Relaxed structures: P63/mmc Ti(0001) on P-6m2 TaN(10-10)

8 cells of Ti(0001) on 7 of TaN(10-10), with [11-20] along [1-210]; the film is strained by +0.0% and −0.7% in the plane and +0.3% along its normal. The learned potential PET-MAD placed the film on the substrate, for up to three pairs of terminations. DFT then relaxed up to 6 Å on each side of the interface, with the rest of the substrate held and the rest of the film rigid, and the same atoms of each slab alone.

The interface (N35Ta35Ti40), relaxed in r2SCAN+rVV10:
110
Lattice="0 2.9305 0 -20.1654 0 0 0 0 35.84" pbc="T T F"
Ta -17.284 0.002 6.995
Ta -14.403 0.002 6.995
Ta -11.523 0.002 6.995
Ta -8.642 0.002 6.995
Ta -5.761 0.002 6.995
Ta -2.88 0.002 6.995
Ta 0.001 0.002 6.995
N -18.726 1.467 7.83
N -15.846 1.467 7.83
N -12.965 1.467 7.83
N -10.084 1.467 7.83
N -7.203 1.467 7.83
N -4.322 1.467 7.83
N -1.442 1.467 7.83
Ta -17.283 1.465 9.514
Ta -14.402 1.465 9.514
Ta -11.521 1.465 9.514
Ta -8.64 1.465 9.514
Ta -5.76 1.465 9.514
Ta -2.879 1.465 9.514
Ta 0.002 1.465 9.514
N -18.728 2.929 10.364
N -15.847 2.929 10.364
N -12.966 2.929 10.364
N -10.085 2.929 10.364
N -7.205 2.929 10.364
N -4.324 2.929 10.364
N -1.443 2.929 10.364
Ta -17.285 0 12.047
Ta -14.404 0 12.047
Ta -11.523 0 12.047
Ta -8.642 0 12.047
Ta -5.761 0 12.047
Ta -2.881 0 12.047
Ta 0 0 12.047
N -18.725 1.465 12.893
N -15.844 1.465 12.893
N -12.963 1.465 12.893
N -10.083 1.465 12.893
N -7.202 1.465 12.893
N -4.321 1.465 12.893
N -1.44 1.465 12.893
Ta -17.283 1.448 14.593
Ta -14.402 1.457 14.615
Ta -11.524 1.469 14.588
Ta -8.639 1.474 14.571
Ta -5.761 1.475 14.57
Ta -2.877 1.473 14.583
Ta -0.001 1.462 14.609
N -10.076 0.009 15.389
N -7.2 0.013 15.421
N -4.325 0.013 15.386
N -18.733 2.914 15.446
N -1.44 0.007 15.458
N -15.84 2.909 15.451
N -12.964 2.93 15.464
Ta -11.486 0.012 17.125
Ta -8.631 0.021 17.102
Ta -5.754 0.025 17.1
Ta -2.91 0.021 17.12
Ta -17.288 2.854 17.13
Ta -0.005 0.009 17.181
Ta -14.398 2.924 17.198
N -10.039 1.485 17.717
N -4.335 1.493 17.724
N -18.71 1.413 17.949
N -15.873 1.394 17.97
N -7.196 1.495 17.986
N -12.947 1.483 18.076
N -1.474 1.5 18.057
Ti -9.922 1.508 19.62
Ti -4.668 1.52 19.617
Ti -7.162 0.059 19.68
Ti -17.277 1.048 19.676
Ti -14.709 1.544 19.726
Ti -19.821 1.591 19.717
Ti -12.431 0.065 19.76
Ti -1.893 0.091 19.756
Ti -18.926 0.172 21.92
Ti -16.421 2.018 21.932
Ti -8.82 0.138 21.992
Ti -3.763 0.127 21.98
Ti -11.398 1.633 21.987
Ti -6.307 1.592 21.969
Ti -13.889 0.244 22.062
Ti -1.285 1.616 22.064
Ti -17.237 0.185 24.301
Ti -12.196 0.185 24.301
Ti -7.154 0.185 24.301
Ti -2.113 0.185 24.301
Ti -19.758 1.65 24.301
Ti -14.716 1.65 24.301
Ti -9.675 1.65 24.301
Ti -4.634 1.65 24.301
Ti -18.93 0.181 26.662
Ti -13.889 0.181 26.662
Ti -8.847 0.181 26.662
Ti -3.806 0.181 26.662
Ti -16.409 1.646 26.662
Ti -11.368 1.646 26.662
Ti -6.327 1.646 26.662
Ti -1.285 1.646 26.662
Ti -17.242 0.18 28.838
Ti -12.2 0.18 28.838
Ti -7.159 0.18 28.838
Ti -2.118 0.18 28.838
Ti -19.762 1.645 28.838
Ti -14.721 1.645 28.838
Ti -9.68 1.645 28.838
Ti -4.638 1.645 28.838

The strained slab of P63/mmc Ti(0001) alone (Ti40), relaxed in r2SCAN+rVV10:
40
Lattice="0 2.9305 0 -20.1654 0 0 0 0 22.4" pbc="T T F"
Ti -17.209 0.197 6.681
Ti -12.166 0.195 6.681
Ti -7.124 0.197 6.682
Ti -2.084 0.193 6.682
Ti -19.727 1.66 6.683
Ti -14.687 1.665 6.682
Ti -9.645 1.662 6.682
Ti -4.604 1.661 6.681
Ti -18.907 0.194 8.839
Ti -13.865 0.199 8.838
Ti -8.824 0.197 8.838
Ti -3.784 0.196 8.838
Ti -16.387 1.661 8.837
Ti -11.345 1.661 8.837
Ti -6.304 1.662 8.838
Ti -1.263 1.659 8.837
Ti -17.216 0.198 11.202
Ti -12.175 0.198 11.202
Ti -7.133 0.198 11.202
Ti -2.092 0.198 11.202
Ti -19.736 1.663 11.202
Ti -14.695 1.663 11.202
Ti -9.654 1.663 11.202
Ti -4.612 1.663 11.202
Ti -18.909 0.194 13.563
Ti -13.867 0.194 13.563
Ti -8.826 0.194 13.563
Ti -3.785 0.194 13.563
Ti -16.388 1.659 13.563
Ti -11.347 1.659 13.563
Ti -6.305 1.659 13.563
Ti -1.264 1.659 13.563
Ti -17.221 0.193 15.739
Ti -12.179 0.193 15.739
Ti -7.138 0.193 15.739
Ti -2.097 0.193 15.739
Ti -19.741 1.658 15.739
Ti -14.7 1.658 15.739
Ti -9.659 1.658 15.739
Ti -4.617 1.658 15.739
